Relaxed surfaces of ZrSnO3 (R-3)

Miller indices refer to the conventional cell with roughly a = 5.5 Å, c = 21.8 Å. A slab's termination, or an adsorbate's site, needn't be the most stable one. Unless it was free, the lattice is the bulk crystal's, which may come from another functional.

A (0001) slab (12 O, 4 Sn and 4 Zr atoms), relaxed in r2SCAN:
20
Lattice="5.3964 0 0 -2.6982 4.6734 0 0 0 25.9854" pbc="T T F"
Sn 0 0 7.203
O -0.919 1.597 8.306
O 1.775 3.078 8.306
O -0.855 4.671 8.306
Zr 2.698 1.558 9.407
Zr 0 3.116 9.426
O 3.554 0.003 10.526
O 0.924 1.594 10.526
O 3.617 3.076 10.526
Sn 0 0 11.63
Sn 0 3.116 14.356
O 1.78 0.039 15.46
O 4.472 1.522 15.46
O 1.842 3.112 15.46
Zr 0 0 16.56
Zr 2.698 1.558 16.579
O 3.622 0.037 17.679
O 0.919 1.518 17.679
O 3.553 3.118 17.679
Sn 0 3.116 18.782

A (0001) slab with CO added as an adsorbate (1 C, 37 O, 12 Sn and 12 Zr atoms), relaxed in r2SCAN with the first 30 atoms held:
62
Lattice="0 9.3468 0 -8.0945 4.6734 0 0 0 25.9854" pbc="T T F"
Sn 0 0 5.953
Sn -2.698 4.673 5.953
Sn -5.396 9.347 5.953
O -0.919 1.597 7.056
O -3.622 3.078 7.056
O -6.252 4.671 7.056
O -0.855 4.671 7.056
O -3.618 6.271 7.056
O -6.32 7.752 7.056
O -0.924 7.752 7.056
O -3.553 9.344 7.056
O -6.316 10.944 7.056
Zr -2.698 1.558 8.157
Zr -5.396 3.116 8.176
Zr 0 3.116 8.176
Zr -5.396 6.231 8.157
Zr 0 6.231 8.157
Zr -2.698 7.789 8.176
O -1.78 3.076 9.276
O -4.541 4.677 9.276
O -7.171 6.267 9.276
O -1.774 6.267 9.276
O -4.478 7.75 9.276
O -7.239 9.35 9.276
O -1.842 9.35 9.276
O -4.472 10.941 9.276
O -7.176 12.423 9.276
Sn 0 0 10.38
Sn -2.698 4.673 10.38
Sn -5.396 9.347 10.38
Sn -0.002 3.115 13.134
Sn -2.7 7.788 13.134
Sn -5.398 12.462 13.134
O -0.925 1.521 14.238
O -3.556 3.112 14.238
O -6.317 4.712 14.238
O -0.92 4.712 14.238
O -3.624 6.195 14.238
O -6.254 7.785 14.238
O -0.858 7.786 14.238
O -3.619 9.385 14.238
O -6.322 10.868 14.237
Zr -2.7 4.673 15.339
Zr -5.398 9.346 15.339
Zr -0.002 9.346 15.339
Zr -5.398 6.231 15.356
Zr -0.002 6.23 15.355
Zr -2.7 10.904 15.355
O -1.845 3.117 16.457
O -4.475 4.71 16.459
O -7.177 6.191 16.458
O -1.78 6.191 16.457
O -4.542 7.791 16.458
O -7.173 9.384 16.457
O -1.777 9.383 16.457
O -4.479 10.865 16.457
O -7.24 12.464 16.458
Sn -0.002 3.115 17.563
Sn -2.7 7.789 17.56
Sn -5.399 12.461 17.56
C -3.131 4.772 21.074
O -4.004 5.478 21.162

A (0001) slab (36 O, 12 Sn and 12 Zr atoms), relaxed in HSE06+D4 with the first 30 atoms held:
60
Lattice="0 9.3468 0 -8.0945 4.6734 0 0 0 25.9854" pbc="T T F"
Sn 0 0 5.953
Sn -2.698 4.673 5.953
Sn -5.396 9.347 5.953
O -0.919 1.597 7.056
O -3.622 3.078 7.056
O -6.252 4.671 7.056
O -0.855 4.671 7.056
O -3.618 6.271 7.056
O -6.32 7.752 7.056
O -0.924 7.752 7.056
O -3.553 9.344 7.056
O -6.316 10.944 7.056
Zr -2.698 1.558 8.157
Zr -5.396 3.116 8.176
Zr 0 3.116 8.176
Zr -5.396 6.231 8.157
Zr 0 6.231 8.157
Zr -2.698 7.789 8.176
O -1.78 3.076 9.276
O -4.541 4.677 9.276
O -7.171 6.267 9.276
O -1.774 6.267 9.276
O -4.478 7.75 9.276
O -7.239 9.35 9.276
O -1.842 9.35 9.276
O -4.472 10.941 9.276
O -7.176 12.423 9.276
Sn 0 0 10.38
Sn -2.698 4.673 10.38
Sn -5.396 9.347 10.38
Sn -5.396 3.116 12.975
Sn 0 3.116 12.975
Sn -2.698 7.789 12.975
O -0.927 1.515 14.095
O -3.546 3.113 14.095
O -6.319 4.719 14.095
O -0.923 4.719 14.095
O -3.625 6.188 14.095
O -6.245 7.786 14.095
O -0.848 7.786 14.095
O -3.621 9.392 14.095
O -6.324 10.862 14.095
Zr 0 0 15.191
Zr -2.698 1.558 15.207
Zr -2.698 4.673 15.191
Zr -5.396 6.231 15.207
Zr 0 6.231 15.207
Zr -5.396 9.347 15.191
O -1.852 3.117 16.301
O -4.469 4.719 16.301
O -7.17 6.184 16.301
O -1.774 6.184 16.301
O -4.55 7.791 16.301
O -7.167 9.392 16.301
O -1.771 9.392 16.301
O -4.472 10.857 16.301
O -7.249 12.464 16.301
Sn -5.396 3.116 17.411
Sn 0 3.116 17.411
Sn -2.698 7.789 17.411

A (0001) slab with H added as an adsorbate (1 H, 12 O, 4 Sn and 4 Zr atoms, net moment 1 μB), relaxed in r2SCAN with the first 11 atoms held:
21
Lattice="5.3964 0 0 -2.6982 4.6734 0 0 0 25.9854" pbc="T T F"
Sn 0 0 5.953
O -0.919 1.597 7.057
O 1.775 3.078 7.057
O -0.855 4.671 7.057
Zr 2.698 1.558 8.157
Zr 0 3.116 8.176
O 3.554 0.003 9.276
O 0.924 1.594 9.276
O 3.617 3.076 9.276
Sn 0 0 10.38
Sn 0 3.116 13.105
O 1.792 0.019 14.221
O -0.873 1.53 14.237
O 1.811 3.073 14.236
Zr 2.764 1.541 15.325
Zr 2.681 4.609 15.31
O 3.664 0.1 16.475
O 3.476 3.114 16.476
O 1.082 1.237 16.561
H 0.722 1.854 17.27
Sn -0.386 3.784 17.908

A (0001) slab with H added as an adsorbate (1 H, 12 O, 4 Sn and 4 Zr atoms, net moment 1 μB), relaxed in r2SCAN with the first 11 atoms held:
21
Lattice="5.3964 0 0 -2.6982 4.6734 0 0 0 25.9854" pbc="T T F"
Sn 0 0 5.953
O -0.919 1.597 7.057
O 1.775 3.078 7.057
O -0.855 4.671 7.057
Zr 2.698 1.558 8.157
Zr 0 3.116 8.176
O 3.554 0.003 9.276
O 0.924 1.594 9.276
O 3.617 3.076 9.276
Sn 0 0 10.38
Sn 0 3.116 13.105
O 1.801 0.001 14.25
O -0.901 1.561 14.253
O 1.799 3.113 14.25
Zr 0.001 0 15.327
Zr 2.698 1.559 15.342
O 3.7 0.171 16.528
O 1.002 1.378 16.53
O 3.39 3.119 16.531
Sn 0.003 3.118 17.299
H 0.035 3.159 19.1

A (0001) slab with H added as an adsorbate (1 H, 12 O, 4 Sn and 4 Zr atoms, net moment 1 μB), relaxed in r2SCAN with the first 11 atoms held:
21
Lattice="5.3964 0 0 -2.6982 4.6734 0 0 0 25.9854" pbc="T T F"
Sn 0 0 5.953
O -0.919 1.597 7.057
O 1.775 3.078 7.057
O -0.855 4.671 7.057
Zr 2.698 1.558 8.157
Zr 0 3.116 8.176
O 3.554 0.003 9.276
O 0.924 1.594 9.276
O 3.617 3.076 9.276
Sn 0 0 10.38
Sn 0 3.116 13.105
O 1.772 0.04 14.206
O 4.478 1.529 14.216
O 1.846 3.108 14.206
Zr 2.695 1.534 15.323
Zr 2.679 4.659 15.312
O 3.624 0.041 16.4
O 0.915 1.521 16.441
O 3.557 3.114 16.441
Sn -0.064 3.006 17.53
H -0.75 1.814 18.744

A (0001) slab (12 O, 4 Sn and 4 Zr atoms), relaxed in r2SCAN with the first 11 atoms held:
20
Lattice="5.3964 0 0 -2.6982 4.6734 0 0 0 25.9854" pbc="T T F"
Sn 0 0 5.953
O -0.919 1.597 7.057
O 1.775 3.078 7.057
O -0.855 4.671 7.057
Zr 2.698 1.558 8.157
Zr 0 3.116 8.176
O 3.554 0.003 9.276
O 0.924 1.594 9.276
O 3.617 3.076 9.276
Sn 0 0 10.38
Sn 0 3.116 13.105
O 1.784 0.031 14.178
O -0.873 1.539 14.262
O 1.802 3.079 14.262
Zr 2.712 1.553 15.332
Zr 2.696 4.659 15.322
O 3.676 0.06 16.457
O 3.507 3.081 16.457
O 1.181 1.066 16.651
Sn -0.572 4.106 17.746

A (0001) slab (12 O, 4 Sn and 4 Zr atoms), relaxed in HSE06+D4 with the first 11 atoms held:
20
Lattice="5.3964 0 0 -2.6982 4.6734 0 0 0 25.9854" pbc="T T F"
Sn 0 0 5.953
O -0.919 1.597 7.057
O 1.775 3.078 7.057
O -0.855 4.671 7.057
Zr 2.698 1.558 8.157
Zr 0 3.116 8.176
O 3.554 0.003 9.276
O 0.924 1.594 9.276
O 3.617 3.076 9.276
Sn 0 0 10.38
Sn 0 3.116 13.105
O 1.775 0.046 14.22
O 4.469 1.514 14.22
O 1.851 3.113 14.22
Zr 0 0 15.316
Zr 2.698 1.558 15.333
O 3.625 0.044 16.427
O 0.924 1.512 16.427
O 3.546 3.117 16.427
Sn 0 3.116 17.537

A (0001) slab with H added as an adsorbate (1 H, 12 O, 4 Sn and 4 Zr atoms, net moment 1 μB), relaxed in HSE06+D4 with the first 11 atoms held:
21
Lattice="5.3964 0 0 -2.6982 4.6734 0 0 0 25.9854" pbc="T T F"
Sn 0 0 5.953
O -0.919 1.597 7.057
O 1.775 3.078 7.057
O -0.855 4.671 7.057
Zr 2.698 1.558 8.157
Zr 0 3.116 8.176
O 3.554 0.003 9.276
O 0.924 1.594 9.276
O 3.617 3.076 9.276
Sn 0 0 10.38
Sn 0 3.116 13.105
O 1.787 0.025 14.233
O 4.518 1.52 14.242
O 1.822 3.073 14.241
Zr 2.77 1.543 15.328
Zr 2.676 4.604 15.315
O 3.672 0.112 16.47
O 1.084 1.232 16.541
O 3.462 3.111 16.47
H 0.759 1.789 17.288
Sn -0.372 3.761 17.931

A (0001) slab with H added as an adsorbate (1 H, 12 O, 4 Sn and 4 Zr atoms, net moment 0.3 μB), relaxed in RPBE with the first 11 atoms held:
21
Lattice="5.3964 0 0 -2.6982 4.6734 0 0 0 26.0904" pbc="T T F"
Sn 0 0 4.721
O 1.861 0 5.856
O -0.931 1.612 5.856
O 1.768 3.061 5.856
Zr 2.698 1.558 7.005
Zr 0 3.116 7
O 3.536 0 8.15
O 0.93 1.612 8.15
O -1.768 3.062 8.15
Sn 0 0 9.285
Sn 0 3.116 14.306
O 1.768 0.052 15.427
O 4.506 1.506 15.468
O 1.838 3.082 15.468
Zr 2.762 1.532 16.585
Zr 2.687 4.606 16.587
O 3.641 0.086 17.759
O 0.995 1.392 17.833
O 3.5 3.12 17.759
H 1.07 1.262 18.817
Sn -0.307 3.646 19.242

A (0001) slab with H added as an adsorbate (1 H, 12 O, 4 Sn and 4 Zr atoms, net moment 1 μB), relaxed in RPBE with the first 11 atoms held:
21
Lattice="5.3964 0 0 -2.6982 4.6734 0 0 0 26.0904" pbc="T T F"
Sn 0 0 4.721
O 1.861 0 5.856
O -0.931 1.612 5.856
O 1.768 3.061 5.856
Zr 2.698 1.558 7.005
Zr 0 3.116 7
O 3.536 0 8.15
O 0.93 1.612 8.15
O -1.768 3.062 8.15
Sn 0 0 9.285
Sn 0 3.116 14.306
O 1.772 0.041 15.445
O 4.464 1.501 15.44
O 1.862 3.112 15.441
Zr -0.004 0.021 16.586
Zr 2.677 1.568 16.588
O 0.945 1.471 17.713
O 3.624 0.052 17.753
O 3.535 3.118 17.755
Sn -0.072 3.236 18.87
H -0.699 4.354 20.21

A (0001) slab (12 O, 4 Sn and 4 Zr atoms), relaxed in RPBE with the first 11 atoms held:
20
Lattice="5.3964 0 0 -2.6982 4.6734 0 0 0 26.0904" pbc="T T F"
Sn 0 0 4.721
O 1.861 0 5.856
O -0.931 1.612 5.856
O 1.768 3.061 5.856
Zr 2.698 1.558 7.005
Zr 0 3.116 7
O 3.536 0 8.15
O 0.93 1.612 8.15
O -1.768 3.062 8.15
Sn 0 0 9.285
Sn 0 3.116 14.306
O 1.767 0.056 15.44
O 4.464 1.505 15.438
O 1.861 3.117 15.438
Zr -0.001 0.002 16.585
Zr 2.697 1.56 16.585
O 3.627 0.057 17.734
O 0.929 1.507 17.732
O 3.534 3.118 17.734
Sn -0.001 3.118 18.867

A (0001) slab with H added as an adsorbate (1 H, 12 O, 4 Sn and 4 Zr atoms, net moment 1 μB), relaxed in r2SCAN+rVV10 with the first 11 atoms held:
21
Lattice="5.4247 0 0 -2.7123 4.6979 0 0 0 26.1417" pbc="T T F"
Sn 0 0 6.244
O -0.925 1.607 7.334
O 1.783 3.093 7.334
O -0.858 4.695 7.334
Zr 2.712 1.566 8.425
Zr 0 3.132 8.445
O 3.571 0.004 9.535
O 0.93 1.603 9.535
O 3.636 3.09 9.535
Sn 0 0 10.627
Sn 0 3.132 13.015
O 4.476 1.579 14.133
O 1.835 3.127 14.113
O -0.941 4.688 14.135
Zr 5.375 0.049 15.192
Zr 2.663 1.514 15.215
O 3.682 0.114 16.356
O 0.962 1.451 16.354
O 3.229 3.136 16.448
H -1.465 3.141 17.141
Sn 0.766 3.132 17.768

A (0001) slab with H added as an adsorbate (1 H, 12 O, 4 Sn and 4 Zr atoms, net moment 1 μB), relaxed in r2SCAN+rVV10 with the first 11 atoms held:
21
Lattice="5.4247 0 0 -2.7123 4.6979 0 0 0 26.1417" pbc="T T F"
Sn 0 0 6.244
O -0.925 1.607 7.334
O 1.783 3.093 7.334
O -0.858 4.695 7.334
Zr 2.712 1.566 8.425
Zr 0 3.132 8.445
O 3.571 0.004 9.535
O 0.93 1.603 9.535
O 3.636 3.09 9.535
Sn 0 0 10.627
Sn 0 3.132 13.015
O -0.905 1.572 14.153
O 1.804 3.127 14.153
O -0.898 4.696 14.153
Zr 0 0 15.214
Zr 2.712 1.566 15.233
O 3.734 0.195 16.414
O 1.015 1.365 16.415
O 3.387 3.135 16.414
Sn 0 3.131 17.098
H -0.001 3.132 18.877

A (0001) slab (12 O, 4 Sn and 4 Zr atoms), relaxed in r2SCAN+rVV10 with the first 11 atoms held:
20
Lattice="5.4247 0 0 -2.7123 4.6979 0 0 0 26.1417" pbc="T T F"
Sn 0 0 6.244
O -0.925 1.607 7.334
O 1.783 3.093 7.334
O -0.858 4.695 7.334
Zr 2.712 1.566 8.425
Zr 0 3.132 8.445
O 3.571 0.004 9.535
O 0.93 1.603 9.535
O 3.636 3.09 9.535
Sn 0 0 10.627
Sn 0 3.132 13.015
O 1.846 3.127 14.072
O 4.486 1.582 14.162
O -0.934 4.684 14.162
Zr 5.412 0.008 15.208
Zr 2.7 1.556 15.222
O 3.636 0.098 16.337
O 0.92 1.464 16.337
O 3.036 3.134 16.534
Sn 1.139 3.132 17.615

A (0001) slab (12 O, 4 Sn and 4 Zr atoms), relaxed in HSE06+D4 with the first 11 atoms held:
20
Lattice="5.4247 0 0 -2.7123 4.6979 0 0 0 26.1417" pbc="T T F"
Sn 0 0 6.244
O -0.925 1.607 7.334
O 1.783 3.093 7.334
O -0.858 4.695 7.334
Zr 2.712 1.566 8.425
Zr 0 3.132 8.445
O 3.571 0.004 9.535
O 0.93 1.603 9.535
O 3.636 3.09 9.535
Sn 0 0 10.627
Sn 0 3.132 13.015
O 1.784 0.049 14.125
O 4.49 1.521 14.125
O 1.863 3.128 14.125
Zr 0 0 15.214
Zr 2.712 1.566 15.231
O 3.646 0.047 16.319
O 0.93 1.517 16.319
O 3.561 3.134 16.319
Sn 0 3.132 17.417

A (0001) slab with H added as an adsorbate (1 H, 12 O, 4 Sn and 4 Zr atoms, net moment 1 μB), relaxed in HSE06+D4 with the first 11 atoms held:
21
Lattice="5.4247 0 0 -2.7123 4.6979 0 0 0 26.1417" pbc="T T F"
Sn 0 0 6.244
O -0.925 1.607 7.334
O 1.783 3.093 7.334
O -0.858 4.695 7.334
Zr 2.712 1.566 8.425
Zr 0 3.132 8.445
O 3.571 0.004 9.535
O 0.93 1.603 9.535
O 3.636 3.09 9.535
Sn 0 0 10.627
Sn 0 3.132 13.015
O 1.764 0.001 14.144
O 4.469 1.569 14.143
O 1.841 3.128 14.129
Zr 5.373 0.054 15.206
Zr 2.661 1.51 15.225
O 3.686 0.127 16.36
O 0.968 1.438 16.359
O 3.222 3.136 16.435
H -1.531 3.141 17.16
Sn 0.74 3.132 17.806

A (0001) slab with CO added as an adsorbate (1 C, 37 O, 12 Sn and 12 Zr atoms), relaxed in r2SCAN+rVV10 with the first 30 atoms held:
62
Lattice="0 9.3958 0 -8.137 4.6979 0 0 0 26.1417" pbc="T T F"
Sn 0 0 6.245
Sn -2.712 4.698 6.245
Sn -5.425 9.396 6.245
O -0.925 1.607 7.335
O -3.642 3.093 7.335
O -6.283 4.695 7.335
O -0.858 4.695 7.335
O -3.637 6.305 7.335
O -6.354 7.791 7.335
O -0.93 7.791 7.335
O -3.57 9.393 7.335
O -6.349 11.003 7.335
Zr -2.712 1.566 8.426
Zr -5.425 3.132 8.445
Zr 0 3.132 8.445
Zr -5.425 6.264 8.426
Zr 0 6.264 8.426
Zr -2.712 7.83 8.445
O -1.789 3.09 9.535
O -4.566 4.702 9.535
O -7.207 6.301 9.535
O -1.782 6.301 9.535
O -4.501 7.788 9.535
O -7.279 9.4 9.535
O -1.854 9.4 9.535
O -4.494 10.999 9.535
O -7.214 12.486 9.535
Sn 0 0 10.627
Sn -2.712 4.698 10.627
Sn -5.425 9.396 10.627
Sn -5.416 3.129 13.026
Sn -8.123 7.831 13.026
Sn -2.704 7.834 13.026
O -0.918 1.528 14.117
O -3.56 3.128 14.113
O -6.339 4.739 14.117
O -0.914 4.741 14.113
O -3.633 6.226 14.112
O -6.272 7.829 14.121
O -0.849 7.828 14.117
O -3.629 9.438 14.121
O -6.344 10.923 14.121
Zr -2.702 1.567 15.222
Zr -8.127 4.698 15.211
Zr -2.702 4.698 15.204
Zr -5.414 6.264 15.222
Zr -5.415 9.396 15.222
Zr -8.128 10.962 15.222
O -1.843 3.136 16.314
O -4.485 4.736 16.314
O -7.201 6.224 16.319
O -1.779 6.224 16.314
O -4.55 7.828 16.315
O -7.205 9.432 16.315
O -1.774 9.435 16.319
O -4.488 10.929 16.315
O -7.269 12.529 16.319
Sn -5.414 3.133 17.406
Sn -8.128 7.83 17.405
Sn -2.702 7.829 17.405
C -5.415 9.381 19.432
O -5.427 9.356 20.559

A (0001) slab (36 O, 12 Sn and 12 Zr atoms), relaxed in HSE06+D4 with the first 30 atoms held:
60
Lattice="0 9.3958 0 -8.137 4.6979 0 0 0 26.1417" pbc="T T F"
Sn 0 0 6.245
Sn -2.712 4.698 6.245
Sn -5.425 9.396 6.245
O -0.925 1.607 7.335
O -3.642 3.093 7.335
O -6.283 4.695 7.335
O -0.858 4.695 7.335
O -3.637 6.305 7.335
O -6.354 7.791 7.335
O -0.93 7.791 7.335
O -3.57 9.393 7.335
O -6.349 11.003 7.335
Zr -2.712 1.566 8.426
Zr -5.425 3.132 8.445
Zr 0 3.132 8.445
Zr -5.425 6.264 8.426
Zr 0 6.264 8.426
Zr -2.712 7.83 8.445
O -1.789 3.09 9.535
O -4.566 4.702 9.535
O -7.207 6.301 9.535
O -1.782 6.301 9.535
O -4.501 7.788 9.535
O -7.279 9.4 9.535
O -1.854 9.4 9.535
O -4.494 10.999 9.535
O -7.214 12.486 9.535
Sn 0 0 10.627
Sn -2.712 4.698 10.627
Sn -5.425 9.396 10.627
Sn -5.425 3.132 13.16
Sn 0 3.132 13.16
Sn -2.712 7.83 13.16
O -0.935 1.518 14.269
O -3.56 3.129 14.269
O -6.354 4.749 14.269
O -0.93 4.749 14.269
O -3.647 6.216 14.269
O -6.272 7.827 14.269
O -0.847 7.827 14.269
O -3.642 9.446 14.269
O -6.36 10.914 14.269
Zr 0 0 15.358
Zr -2.712 1.566 15.375
Zr -2.712 4.698 15.358
Zr -5.425 6.264 15.375
Zr 0 6.264 15.375
Zr -5.425 9.396 15.358
O -1.864 3.134 16.463
O -4.491 4.745 16.463
O -7.207 6.215 16.463
O -1.782 6.215 16.463
O -4.576 7.832 16.463
O -7.203 9.443 16.463
O -1.779 9.443 16.463
O -4.494 10.912 16.463
O -7.289 12.53 16.463
Sn -5.425 3.132 17.56
Sn 0 3.132 17.56
Sn -2.712 7.83 17.56

A (0001) slab with CO added as an adsorbate (1 C, 37 O, 12 Sn and 12 Zr atoms), relaxed in HSE06+D4 with the first 30 atoms held:
62
Lattice="0 9.3958 0 -8.137 4.6979 0 0 0 26.1417" pbc="T T F"
Sn 0 0 6.245
Sn -2.712 4.698 6.245
Sn -5.425 9.396 6.245
O -0.925 1.607 7.335
O -3.642 3.093 7.335
O -6.283 4.695 7.335
O -0.858 4.695 7.335
O -3.637 6.305 7.335
O -6.354 7.791 7.335
O -0.93 7.791 7.335
O -3.57 9.393 7.335
O -6.349 11.003 7.335
Zr -2.712 1.566 8.426
Zr -5.425 3.132 8.445
Zr 0 3.132 8.445
Zr -5.425 6.264 8.426
Zr 0 6.264 8.426
Zr -2.712 7.83 8.445
O -1.789 3.09 9.535
O -4.566 4.702 9.535
O -7.207 6.301 9.535
O -1.782 6.301 9.535
O -4.501 7.788 9.535
O -7.279 9.4 9.535
O -1.854 9.4 9.535
O -4.494 10.999 9.535
O -7.214 12.486 9.535
Sn 0 0 10.627
Sn -2.712 4.698 10.627
Sn -5.425 9.396 10.627
Sn -8.133 7.83 13.172
Sn -2.712 7.831 13.172
Sn -5.424 12.525 13.172
O -0.931 1.518 14.28
O -3.558 3.129 14.276
O -6.354 4.746 14.28
O -0.929 4.748 14.276
O -3.645 6.215 14.276
O -6.271 7.827 14.28
O -0.847 7.828 14.28
O -3.641 9.445 14.28
O -6.357 10.913 14.28
Zr -2.71 1.566 15.381
Zr -8.135 4.697 15.373
Zr -2.711 4.697 15.369
Zr -5.423 6.263 15.381
Zr -5.423 9.395 15.379
Zr -8.136 10.961 15.381
O -1.86 3.134 16.472
O -4.49 4.742 16.472
O -7.204 6.216 16.476
O -1.782 6.216 16.472
O -4.568 7.828 16.47
O -7.208 9.439 16.47
O -1.779 9.442 16.476
O -4.493 10.919 16.47
O -7.285 12.527 16.476
Sn -5.422 3.13 17.574
Sn -8.135 7.83 17.574
Sn -2.711 7.829 17.574
C -5.424 9.394 19.756
O -5.42 9.375 20.879

A (0001) slab with H added as an adsorbate (1 H, 12 O, 4 Sn and 4 Zr atoms, net moment 0.3 μB), relaxed in RPBE with the first 11 atoms held:
21
Lattice="5.4247 0 0 -2.7123 4.6979 0 0 0 26.2467" pbc="T T F"
Sn 0 0 4.879
O 1.873 0 6.004
O -0.937 1.622 6.004
O 1.776 3.076 6.004
Zr 2.712 1.566 7.144
Zr 0 3.132 7.145
O 3.551 0 8.285
O 0.937 1.622 8.285
O -1.776 3.076 8.285
Sn 0 0 9.41
Sn 0 3.132 14.337
O 1.777 0.053 15.452
O 4.527 1.509 15.483
O 1.853 3.097 15.483
Zr 2.78 1.54 16.597
Zr 2.7 4.626 16.598
O 3.667 0.09 17.767
O 1.008 1.385 17.832
O 3.513 3.133 17.767
H 1.047 1.318 18.822
Sn -0.322 3.687 19.249

A (0001) slab with H added as an adsorbate (1 H, 12 O, 4 Sn and 4 Zr atoms, net moment 1 μB), relaxed in RPBE with the first 11 atoms held:
21
Lattice="5.4247 0 0 -2.7123 4.6979 0 0 0 26.2467" pbc="T T F"
Sn 0 0 4.879
O 1.873 0 6.004
O -0.937 1.622 6.004
O 1.776 3.076 6.004
Zr 2.712 1.566 7.144
Zr 0 3.132 7.145
O 3.551 0 8.285
O 0.937 1.622 8.285
O -1.776 3.076 8.285
Sn 0 0 9.41
Sn 0 3.132 14.337
O 1.775 0.056 15.465
O 4.487 1.511 15.465
O 1.86 3.132 15.467
Zr 2.735 1.577 16.602
Zr -2.691 4.685 16.605
O 3.51 3.132 17.725
O 3.654 0.054 17.764
O 0.941 1.512 17.767
Sn 0.15 3.132 18.87
H 1.419 3.144 20.221

A (0001) slab (12 O, 4 Sn and 4 Zr atoms), relaxed in RPBE with the first 11 atoms held:
20
Lattice="5.4247 0 0 -2.7123 4.6979 0 0 0 26.2467" pbc="T T F"
Sn 0 0 4.879
O 1.873 0 6.004
O -0.937 1.622 6.004
O 1.776 3.076 6.004
Zr 2.712 1.566 7.144
Zr 0 3.132 7.145
O 3.551 0 8.285
O 0.937 1.622 8.285
O -1.776 3.076 8.285
Sn 0 0 9.41
Sn 0 3.132 14.337
O 1.776 0.055 15.459
O 4.488 1.506 15.456
O 1.877 3.13 15.456
Zr 2.713 1.566 16.598
Zr 2.712 4.697 16.598
O 3.649 0.053 17.739
O 0.938 1.507 17.738
O 3.554 3.13 17.739
Sn 0.002 3.129 18.862
